Relaxed structures: R-3m GeSb2Te4(0001) on I4/mmm Ba2HfS4(101)

10 cells of GeSb2Te4(0001) on 4 of Ba2HfS4(101), with [1-210] along [11-1]; the film is strained by +4.0% and −0.7% in the plane and −1.8% along its normal. The learned potential PET-MAD placed the film on the substrate, for up to three pairs of terminations. DFT then relaxed up to 6 Å on each side of the interface, with the rest of the substrate held and the rest of the film rigid, and the same atoms of each slab alone.

The interface (40 Ba, 20 Ge, 20 Hf, 80 S, 40 Sb and 80 Te atoms), relaxed in r2SCAN+rVV10:
280
Lattice="-2.4611 8.2445 0 -17.2274 -8.2445 0 0 0 64" pbc="T T F"
Ba -14.767 -3.525 7.552
Ba -7.384 4.72 7.552
S -17.007 -1.363 7.777
S -12.527 -1.359 7.787
S -7.163 -1.363 7.777
S -5.143 6.886 7.787
Ba -17.22 -7.912 8.858
Ba -9.836 0.332 8.858
Ba -14.771 0.471 9.072
Ba -4.927 0.471 9.072
S -16.938 -4.831 9.373
S -12.597 -4.78 9.403
S -9.555 3.414 9.373
S -5.214 3.465 9.403
Hf -17.25 -2.379 10.028
Hf -12.29 -2.357 10.038
Hf -7.406 -2.379 10.028
Hf -4.906 5.888 10.038
S -9.847 -2.529 10.089
S -2.463 5.715 10.089
S -14.771 -2.297 10.4
S -4.927 -2.297 10.4
S -17.338 0.062 11.024
S -12.195 0.103 11.02
S -7.494 0.061 11.024
S -2.351 0.103 11.02
Ba -14.795 -5.178 11.927
Ba -7.412 3.066 11.927
Ba -12.284 3.055 11.965
Ba -2.439 3.055 11.965
S -17.273 -3.103 12.501
S -12.258 -3.086 12.507
S -7.429 -3.103 12.501
S -4.875 5.158 12.507
Ba -14.766 -0.966 13.199
Ba -9.844 -0.966 13.199
Ba -4.922 -0.966 13.199
Ba -2.461 7.278 13.199
S -17.227 -6.277 14.117
S -14.766 1.968 14.117
S -9.844 1.968 14.117
S -4.922 1.968 14.117
Hf -17.227 -3.837 14.88
S -14.766 -3.837 14.88
Hf -12.305 -3.837 14.88
S -9.844 -3.837 14.88
Hf -9.844 4.408 14.88
S -7.383 4.408 14.88
Hf -4.922 4.408 14.88
S -2.461 4.408 14.88
S -17.227 -1.397 15.643
S -12.305 -1.397 15.643
S -7.383 -1.397 15.643
S -4.922 6.848 15.643
Ba -14.766 -6.707 16.561
Ba -12.305 1.537 16.561
Ba -7.383 1.537 16.561
Ba -2.461 1.537 16.561
S -17.227 -4.571 17.229
S -12.305 -4.571 17.229
S -9.844 3.673 17.229
S -4.922 3.673 17.229
Ba -14.766 -2.435 17.897
Ba -9.844 -2.435 17.897
Ba -7.383 5.809 17.897
Ba -2.461 5.809 17.897
S -17.227 -7.746 18.814
S -14.766 0.499 18.814
S -9.844 0.499 18.814
S -4.922 0.499 18.814
Hf -17.227 -5.306 19.578
S -14.766 -5.306 19.578
Hf -12.305 -5.306 19.578
S -12.305 2.939 19.578
Hf -9.844 2.939 19.578
S -7.383 2.939 19.578
Hf -4.922 2.939 19.578
S -2.461 2.939 19.578
S -17.227 -2.866 20.341
S -12.305 -2.866 20.341
S -7.383 -2.866 20.341
S -4.922 5.379 20.341
Ba -17.227 0.068 21.258
Ba -12.305 0.068 21.258
Ba -7.383 0.068 21.258
Ba -2.461 0.068 21.258
S -17.227 -6.041 21.926
S -14.766 2.204 21.926
S -9.844 2.204 21.926
S -4.922 2.204 21.926
Ba -14.766 -3.905 22.595
Ba -9.844 -3.905 22.595
Ba -7.383 4.34 22.595
Ba -2.461 4.34 22.595
S -14.766 -0.971 23.512
S -9.844 -0.971 23.512
S -4.922 -0.971 23.512
S -2.461 7.274 23.512
Hf -17.227 -6.775 24.275
S -14.766 -6.775 24.275
Hf -14.766 1.469 24.275
S -12.305 1.469 24.275
Hf -9.844 1.469 24.275
S -7.383 1.469 24.275
Hf -4.922 1.469 24.275
S -2.461 1.469 24.275
S -17.238 -4.328 25.03
S -12.302 -4.334 25.013
S -9.849 3.906 25.033
S -4.906 3.9 25.033
Ba -4.898 6.865 25.791
Ba -12.311 -1.384 25.91
Ba -7.445 -1.443 26.027
Ba -17.235 -1.417 26.056
S -17.268 -7.534 26.626
S -14.778 0.698 26.622
S -9.849 0.702 26.647
S -4.904 0.712 26.604
Ba -14.808 -5.348 27.322
Ba -7.482 2.831 27.279
Ba -2.368 2.899 27.29
Ba -12.258 2.891 27.352
S -7.317 5.871 27.938
S -2.514 5.945 28.03
S -14.636 -2.331 28.145
S -9.989 -2.339 28.107
Hf -4.975 -0.007 28.843
Hf -14.81 0.084 28.948
Hf -17.216 -8.064 28.971
Hf -9.826 0.126 29.004
S -7.378 -0.251 29.229
S -17.243 -0.124 29.19
S -12.323 0.132 29.283
S -12.329 -5.744 29.428
S -2.499 0.003 29.404
S -17.226 -5.716 29.456
S -5.035 2.351 29.484
S -9.716 2.463 29.569
Ba -4.92 5.245 29.578
Ba -12.287 -2.848 29.981
Te -10.374 -0.934 32.215
Te -14.783 -0.443 32.24
Te -7.604 2.174 32.329
Te -11.883 2.997 32.27
Te -16.683 -7.894 32.379
Te -17.868 -3.71 32.359
Te -6.349 -1.986 32.369
Te -13.788 -4.655 32.455
Te -3.576 1.307 32.467
Te -4.719 5.397 32.831
Sb -12.405 0.513 33.822
Sb -15.463 -2.918 34.045
Sb -8.203 -0.252 34.021
Sb -9.502 3.786 33.994
Sb -11.234 -3.79 34.136
Sb -16.749 1.187 34.067
Sb -1.253 2.106 34.078
Sb -4.171 -1.115 34.236
Sb -5.408 2.847 34.198
Sb -2.259 6.232 34.18
Te -14.279 2.185 35.935
Te -15.973 -5.273 36.012
Te -8.949 -2.793 36.001
Te -13.104 -1.931 36.047
Te -10.119 1.346 35.999
Te -17.233 -1.128 36.132
Te -1.75 -0.303 36.126
Te -2.948 3.792 36.139
Te -7.226 4.645 36.103
Te -5.965 0.509 36.153
Ge -16.646 -7.693 37.725
Ge -13.693 -4.395 37.725
Ge -17.876 -3.571 37.725
Ge -6.555 -1.922 37.725
Ge -10.739 -1.098 37.725
Ge -14.923 -0.273 37.725
Ge -3.602 1.376 37.725
Ge -7.786 2.2 37.725
Ge -11.97 3.025 37.725
Ge -4.833 5.498 37.725
Te -11.318 -3.565 39.391
Te -15.502 -2.74 39.391
Te -4.181 -1.092 39.391
Te -8.365 -0.267 39.391
Te -12.549 0.557 39.391
Te -16.733 1.382 39.391
Te -1.228 2.206 39.391
Te -5.412 3.031 39.391
Te -9.596 3.855 39.391
Te -2.458 6.329 39.391
Sb -16.085 -5.198 41.366
Sb -8.948 -2.725 41.366
Sb -13.132 -1.9 41.366
Sb -17.316 -1.076 41.366
Sb -1.811 -0.252 41.366
Sb -5.995 0.573 41.366
Sb -10.179 1.397 41.366
Sb -14.363 2.222 41.366
Sb -3.042 3.871 41.366
Sb -7.226 4.695 41.366
Te -16.671 -7.659 43.034
Te -13.718 -4.362 43.034
Te -17.902 -3.537 43.034
Te -6.581 -1.888 43.034
Te -10.765 -1.064 43.034
Te -14.948 -0.239 43.034
Te -3.627 1.41 43.034
Te -7.811 2.234 43.034
Te -11.995 3.059 43.034
Te -4.858 5.532 43.034
Te -11.286 -3.609 45.915
Te -15.469 -2.785 45.915
Te -4.149 -1.136 45.915
Te -8.332 -0.311 45.915
Te -12.516 0.513 45.915
Te -16.7 1.338 45.915
Te -1.195 2.162 45.915
Te -5.379 2.986 45.915
Te -9.563 3.811 45.915
Te -2.426 6.284 45.915
Sb -16.057 -5.243 47.582
Sb -8.92 -2.769 47.582
Sb -13.104 -1.945 47.582
Sb -17.288 -1.121 47.582
Sb -1.783 -0.296 47.582
Sb -5.967 0.528 47.582
Sb -10.151 1.353 47.582
Sb -14.334 2.177 47.582
Sb -3.014 3.826 47.582
Sb -7.197 4.651 47.582
Te -16.639 -7.704 49.559
Te -13.685 -4.406 49.559
Te -17.869 -3.582 49.559
Te -6.548 -1.933 49.559
Te -10.732 -1.109 49.559
Te -14.916 -0.284 49.559
Te -3.595 1.365 49.559
Te -7.779 2.189 49.559
Te -11.963 3.014 49.559
Te -4.825 5.487 49.559
Ge -11.313 -3.571 51.226
Ge -15.497 -2.746 51.226
Ge -4.176 -1.097 51.226
Ge -8.36 -0.273 51.226
Ge -12.544 0.551 51.226
Ge -16.728 1.376 51.226
Ge -1.223 2.2 51.226
Ge -5.407 3.025 51.226
Ge -9.591 3.849 51.226
Ge -2.454 6.322 51.226
Te -16.105 -5.171 52.859
Te -8.968 -2.698 52.859
Te -13.152 -1.873 52.859
Te -17.335 -1.049 52.859
Te -1.831 -0.225 52.859
Te -6.014 0.6 52.859
Te -10.198 1.424 52.859
Te -14.382 2.249 52.859
Te -3.061 3.898 52.859
Te -7.245 4.722 52.859
Sb -16.694 -7.61 54.842
Sb -13.741 -4.312 54.842
Sb -17.925 -3.487 54.842
Sb -6.604 -1.838 54.842
Sb -10.787 -1.014 54.842
Sb -14.971 -0.189 54.842
Sb -3.65 1.459 54.842
Sb -7.834 2.284 54.842
Sb -12.018 3.108 54.842
Sb -4.881 5.582 54.842
Te -14.343 -6.758 56.508
Te -11.39 -3.461 56.508
Te -15.574 -2.636 56.508
Te -4.253 -0.987 56.508
Te -8.437 -0.163 56.508
Te -12.621 0.662 56.508
Te -1.3 2.311 56.508
Te -5.484 3.135 56.508
Te -9.667 3.96 56.508
Te -2.53 6.433 56.508

The strained slab of R-3m GeSb2Te4(0001) alone (20 Ge, 40 Sb and 80 Te atoms), relaxed in r2SCAN+rVV10:
140
Lattice="-2.4611 8.2445 0 -17.2274 -8.2445 0 0 0 38.4" pbc="T T F"
Te -16.583 -7.782 7.141
Te -13.632 -4.484 7.144
Te -17.814 -3.659 7.142
Te -6.493 -2.011 7.146
Te -10.678 -1.186 7.145
Te -14.862 -0.361 7.144
Te -3.539 1.287 7.145
Te -7.723 2.111 7.142
Te -11.907 2.936 7.145
Te -4.769 5.409 7.143
Sb -11.297 -3.639 8.814
Sb -15.481 -2.814 8.813
Sb -4.157 -1.166 8.814
Sb -8.343 -0.34 8.813
Sb -12.527 0.483 8.814
Sb -16.712 1.308 8.814
Sb -1.204 2.133 8.813
Sb -5.39 2.957 8.813
Sb -9.572 3.78 8.813
Sb -2.435 6.255 8.812
Te -16.055 -5.242 10.786
Te -8.918 -2.769 10.785
Te -13.102 -1.945 10.785
Te -17.285 -1.12 10.786
Te -1.78 -0.296 10.785
Te -5.964 0.529 10.785
Te -10.149 1.353 10.785
Te -14.332 2.177 10.786
Te -3.011 3.826 10.785
Te -7.195 4.651 10.786
Ge -16.673 -7.678 12.449
Ge -13.72 -4.38 12.449
Ge -17.904 -3.556 12.449
Ge -6.583 -1.907 12.449
Ge -10.767 -1.082 12.449
Ge -14.95 -0.258 12.449
Ge -3.63 1.391 12.449
Ge -7.813 2.216 12.449
Ge -11.997 3.04 12.449
Ge -4.86 5.513 12.449
Te -11.346 -3.55 14.115
Te -15.529 -2.725 14.115
Te -4.209 -1.076 14.115
Te -8.392 -0.252 14.115
Te -12.576 0.573 14.115
Te -16.76 1.397 14.115
Te -1.255 2.221 14.115
Te -5.439 3.046 14.115
Te -9.623 3.87 14.115
Te -2.486 6.344 14.115
Sb -16.113 -5.183 16.09
Sb -8.976 -2.709 16.09
Sb -13.159 -1.885 16.09
Sb -17.343 -1.061 16.09
Sb -1.839 -0.236 16.09
Sb -6.022 0.588 16.09
Sb -10.206 1.413 16.09
Sb -14.39 2.237 16.09
Sb -3.069 3.886 16.09
Sb -7.253 4.71 16.09
Te -16.698 -7.644 17.758
Te -13.745 -4.346 17.758
Te -17.929 -3.522 17.758
Te -6.608 -1.873 17.758
Te -10.792 -1.048 17.758
Te -14.976 -0.224 17.758
Te -3.655 1.425 17.758
Te -7.839 2.249 17.758
Te -12.022 3.074 17.758
Te -4.885 5.547 17.758
Te -11.313 -3.594 20.639
Te -15.497 -2.769 20.639
Te -4.176 -1.121 20.639
Te -8.36 -0.296 20.639
Te -12.543 0.528 20.639
Te -16.727 1.353 20.639
Te -1.222 2.177 20.639
Te -5.406 3.002 20.639
Te -9.59 3.826 20.639
Te -2.453 6.3 20.639
Sb -16.084 -5.227 22.306
Sb -8.947 -2.754 22.306
Sb -13.131 -1.93 22.306
Sb -17.315 -1.105 22.306
Sb -1.81 -0.281 22.306
Sb -5.994 0.544 22.306
Sb -10.178 1.368 22.306
Sb -14.362 2.193 22.306
Sb -3.041 3.842 22.306
Sb -7.225 4.666 22.306
Te -16.666 -7.689 24.283
Te -13.713 -4.391 24.283
Te -17.896 -3.567 24.283
Te -6.576 -1.918 24.283
Te -10.759 -1.093 24.283
Te -14.943 -0.269 24.283
Te -3.622 1.38 24.283
Te -7.806 2.204 24.283
Te -11.99 3.029 24.283
Te -4.853 5.502 24.283
Ge -11.341 -3.556 25.95
Ge -15.525 -2.731 25.95
Ge -4.204 -1.082 25.95
Ge -8.388 -0.258 25.95
Ge -12.571 0.567 25.95
Ge -16.755 1.391 25.95
Ge -1.25 2.216 25.95
Ge -5.434 3.04 25.95
Ge -9.618 3.865 25.95
Ge -2.481 6.338 25.95
Te -16.132 -5.156 27.583
Te -8.995 -2.683 27.583
Te -13.179 -1.858 27.583
Te -17.363 -1.034 27.583
Te -1.858 -0.209 27.583
Te -6.042 0.615 27.583
Te -10.226 1.44 27.583
Te -14.409 2.264 27.583
Te -3.089 3.913 27.583
Te -7.272 4.737 27.583
Sb -16.721 -7.594 29.566
Sb -13.768 -4.296 29.566
Sb -17.952 -3.472 29.566
Sb -6.631 -1.823 29.566
Sb -10.815 -0.999 29.566
Sb -14.999 -0.174 29.566
Sb -3.678 1.475 29.566
Sb -7.861 2.299 29.566
Sb -12.045 3.124 29.566
Sb -4.908 5.597 29.566
Te -14.371 -6.743 31.232
Te -11.418 -3.445 31.232
Te -15.601 -2.621 31.232
Te -4.28 -0.972 31.232
Te -8.464 -0.147 31.232
Te -12.648 0.677 31.232
Te -1.327 2.326 31.232
Te -5.511 3.151 31.232
Te -9.695 3.975 31.232
Te -2.558 6.448 31.232

The interface (40 Ba, 20 Ge, 20 Hf, 80 S, 40 Sb and 80 Te atoms), relaxed in r2SCAN+rVV10:
280
Lattice="-2.4611 8.2445 0 -17.2274 -8.2445 0 0 0 64" pbc="T T F"
Ba -14.8 1.988 7.4
Ba -4.956 1.988 7.4
S -14.755 -1.012 7.885
S -4.911 -1.012 7.885
S -17.292 -3.425 8.126
S -12.224 -3.385 8.053
S -7.448 -3.425 8.126
S -4.841 4.859 8.053
S -9.848 -0.71 8.321
S -2.464 7.535 8.321
Hf -17.244 -1.098 8.557
Hf -7.4 -1.098 8.557
Hf -12.299 -0.994 8.589
Hf -2.455 -0.994 8.589
S -14.543 -6.814 9.318
S -12.53 1.445 9.296
S -7.16 1.43 9.318
S -2.686 1.445 9.296
Ba -14.818 -3.813 10.135
Ba -7.435 4.431 10.135
Ba -9.806 -3.787 10.184
Ba -2.422 4.457 10.184
S -12.366 -1.557 10.887
S -17.176 -1.528 10.904
S -7.332 -1.528 10.904
S -4.983 6.687 10.887
Ba -17.209 -7.71 11.441
Ba -9.826 0.535 11.441
Ba -14.779 0.519 11.608
Ba -4.935 0.519 11.608
S -17.227 -4.807 12.474
S -12.305 -4.807 12.474
S -9.844 3.437 12.474
S -4.922 3.437 12.474
Hf -17.227 -2.367 13.237
S -14.766 -2.367 13.237
Hf -12.305 -2.367 13.237
S -9.844 -2.367 13.237
Hf -7.383 -2.367 13.237
S -7.383 5.877 13.237
Hf -4.922 5.877 13.237
S -2.461 5.877 13.237
S -17.227 0.073 14
S -12.305 0.073 14
S -7.383 0.073 14
S -2.461 0.073 14
Ba -14.766 -5.238 14.918
Ba -12.305 3.007 14.918
Ba -7.383 3.007 14.918
Ba -2.461 3.007 14.918
S -17.227 -3.102 15.586
S -12.305 -3.102 15.586
S -7.383 -3.102 15.586
S -4.922 5.143 15.586
Ba -14.766 -0.966 16.254
Ba -9.844 -0.966 16.254
Ba -4.922 -0.966 16.254
Ba -2.461 7.278 16.254
S -17.227 -6.277 17.172
S -14.766 1.968 17.172
S -9.844 1.968 17.172
S -4.922 1.968 17.172
Hf -17.227 -3.837 17.935
S -14.766 -3.837 17.935
Hf -12.305 -3.837 17.935
S -9.844 -3.837 17.935
Hf -9.844 4.408 17.935
S -7.383 4.408 17.935
Hf -4.922 4.408 17.935
S -2.461 4.408 17.935
S -17.227 -1.397 18.698
S -12.305 -1.397 18.698
S -7.383 -1.397 18.698
S -4.922 6.848 18.698
Ba -14.766 -6.707 19.616
Ba -12.305 1.537 19.616
Ba -7.383 1.537 19.616
Ba -2.461 1.537 19.616
S -17.227 -4.571 20.284
S -12.305 -4.571 20.284
S -9.844 3.673 20.284
S -4.922 3.673 20.284
Ba -14.766 -2.435 20.952
Ba -9.844 -2.435 20.952
Ba -7.383 5.809 20.952
Ba -2.461 5.809 20.952
S -17.227 -7.746 21.869
S -14.766 0.499 21.869
S -9.844 0.499 21.869
S -4.922 0.499 21.869
Hf -17.227 -5.306 22.633
S -14.766 -5.306 22.633
Hf -12.305 -5.306 22.633
S -12.305 2.939 22.633
Hf -9.844 2.939 22.633
S -7.383 2.939 22.633
Hf -4.922 2.939 22.633
S -2.461 2.939 22.633
S -17.227 -2.866 23.396
S -12.305 -2.866 23.396
S -7.383 -2.866 23.396
S -4.922 5.379 23.396
Ba -17.227 0.068 24.313
Ba -12.305 0.068 24.313
Ba -7.383 0.068 24.313
Ba -2.461 0.068 24.313
S -17.195 -6.048 24.988
S -14.805 2.181 24.98
S -9.794 2.197 25.007
S -4.978 2.179 24.999
Ba -14.786 -3.916 25.57
Ba -9.819 -3.904 25.564
Ba -7.406 4.314 25.593
Ba -2.442 4.33 25.563
S -14.852 -0.961 26.544
S -2.379 7.306 26.529
S -5.015 -0.975 26.565
S -9.756 -0.932 26.552
S -12.313 1.445 27.132
S -2.458 1.429 27.13
Hf -17.203 -6.723 27.443
S -14.77 -6.612 27.372
Hf -14.799 1.52 27.435
Hf -9.827 1.511 27.479
Hf -4.943 1.492 27.456
S -7.384 1.637 27.483
S -12.112 -4.261 27.977
S -17.428 -4.243 28.027
S -4.694 3.945 28.035
S -10.06 3.994 28.064
Ba -12.36 -1.295 28.585
Ba -4.896 6.923 28.585
Ba -17.228 -1.189 28.712
Ba -7.392 -1.21 28.761
S -17.374 -7.655 29.729
S -14.648 0.647 29.745
S -4.679 0.562 29.747
S -10.097 0.564 29.755
Ba -12.348 2.9 29.844
Ba -2.419 2.877 29.862
Te -16.32 -4.139 32.464
Te -9.125 -1.674 32.489
Te -13.275 -0.844 32.481
Te -17.513 -0.018 32.469
Te -6.195 1.65 32.475
Te -7.462 5.793 32.518
Te -12.126 -4.895 32.57
Te -2.048 0.743 32.615
Te -10.251 2.53 32.612
Te -3.302 5.016 32.571
Sb -15.679 -1.667 34.087
Sb -14.447 -5.778 34.234
Sb -7.353 -3.283 34.192
Sb -11.534 -2.464 34.177
Sb -4.367 -0.011 34.214
Sb -1.401 3.284 34.235
Sb -5.669 4.071 34.209
Sb -2.554 7.424 34.249
Sb -8.409 0.839 34.28
Sb -12.649 1.686 34.274
Te -15.089 0.765 36.145
Te -16.804 -6.633 36.155
Te -9.666 -4.219 36.212
Te -13.854 -3.391 36.166
Te -18.021 -2.541 36.167
Te -6.738 -0.868 36.249
Te -10.915 -0.056 36.207
Te -3.768 2.438 36.182
Te -7.938 3.223 36.197
Te -5.002 6.543 36.191
Ge -12.007 -5.045 37.852
Ge -16.191 -4.221 37.852
Ge -9.054 -1.748 37.852
Ge -13.238 -0.923 37.852
Ge -17.421 -0.099 37.852
Ge -1.917 0.726 37.852
Ge -6.1 1.55 37.852
Ge -10.284 2.375 37.852
Ge -3.147 4.848 37.852
Ge -7.331 5.673 37.852
Te -14.381 -5.876 39.518
Te -7.244 -3.402 39.518
Te -11.428 -2.578 39.518
Te -15.612 -1.753 39.518
Te -4.291 -0.105 39.518
Te -8.475 0.72 39.518
Te -12.659 1.544 39.518
Te -1.338 3.193 39.518
Te -5.521 4.018 39.518
Te -2.568 7.315 39.518
Sb -16.751 -6.716 41.493
Sb -9.614 -4.243 41.493
Sb -13.798 -3.418 41.493
Sb -17.982 -2.594 41.493
Sb -6.661 -0.945 41.493
Sb -10.845 -0.12 41.493
Sb -15.028 0.704 41.493
Sb -3.708 2.353 41.493
Sb -7.891 3.177 41.493
Sb -4.938 6.475 41.493
Te -11.982 -5.079 43.161
Te -16.166 -4.255 43.161
Te -9.028 -1.781 43.161
Te -13.212 -0.957 43.161
Te -17.396 -0.132 43.161
Te -1.891 0.692 43.161
Te -6.075 1.516 43.161
Te -10.259 2.341 43.161
Te -3.122 4.814 43.161
Te -7.306 5.639 43.161
Te -14.414 -5.832 46.042
Te -7.277 -3.358 46.042
Te -11.461 -2.534 46.042
Te -15.645 -1.709 46.042
Te -4.324 -0.06 46.042
Te -8.508 0.764 46.042
Te -12.691 1.589 46.042
Te -1.37 3.237 46.042
Te -5.554 4.062 46.042
Te -2.601 7.36 46.042
Sb -16.779 -6.671 47.709
Sb -9.642 -4.198 47.709
Sb -13.826 -3.374 47.709
Sb -18.01 -2.549 47.709
Sb -6.689 -0.9 47.709
Sb -10.873 -0.076 47.709
Sb -15.057 0.749 47.709
Sb -3.736 2.398 47.709
Sb -7.92 3.222 47.709
Sb -4.966 6.52 47.709
Te -12.014 -5.034 49.686
Te -16.198 -4.21 49.686
Te -9.061 -1.737 49.686
Te -13.245 -0.912 49.686
Te -17.429 -0.088 49.686
Te -1.924 0.737 49.686
Te -6.108 1.561 49.686
Te -10.291 2.386 49.686
Te -3.155 4.859 49.686
Te -7.338 5.683 49.686
Ge -14.386 -5.87 51.353
Ge -7.249 -3.397 51.353
Ge -11.433 -2.572 51.353
Ge -15.617 -1.748 51.353
Ge -4.296 -0.099 51.353
Ge -8.479 0.726 51.353
Ge -12.663 1.55 51.353
Ge -1.343 3.199 51.353
Ge -5.526 4.024 51.353
Ge -2.573 7.321 51.353
Te -16.732 -6.743 52.986
Te -9.595 -4.269 52.986
Te -13.778 -3.445 52.986
Te -17.962 -2.621 52.986
Te -6.641 -0.972 52.986
Te -10.825 -0.147 52.986
Te -15.009 0.677 52.986
Te -3.688 2.326 52.986
Te -7.872 3.151 52.986
Te -4.919 6.448 52.986
Sb -11.959 -5.129 54.969
Sb -16.143 -4.304 54.969
Sb -9.006 -1.831 54.969
Sb -13.189 -1.007 54.969
Sb -17.373 -0.182 54.969
Sb -1.869 0.642 54.969
Sb -6.052 1.467 54.969
Sb -10.236 2.291 54.969
Sb -3.099 4.764 54.969
Sb -7.283 5.589 54.969
Te -14.309 -5.98 56.635
Te -11.356 -2.683 56.635
Te -15.54 -1.858 56.635
Te -4.219 -0.209 56.635
Te -8.403 0.615 56.635
Te -12.587 1.44 56.635
Te -1.266 3.089 56.635
Te -5.45 3.913 56.635
Te -9.633 4.738 56.635
Te -2.496 7.211 56.635
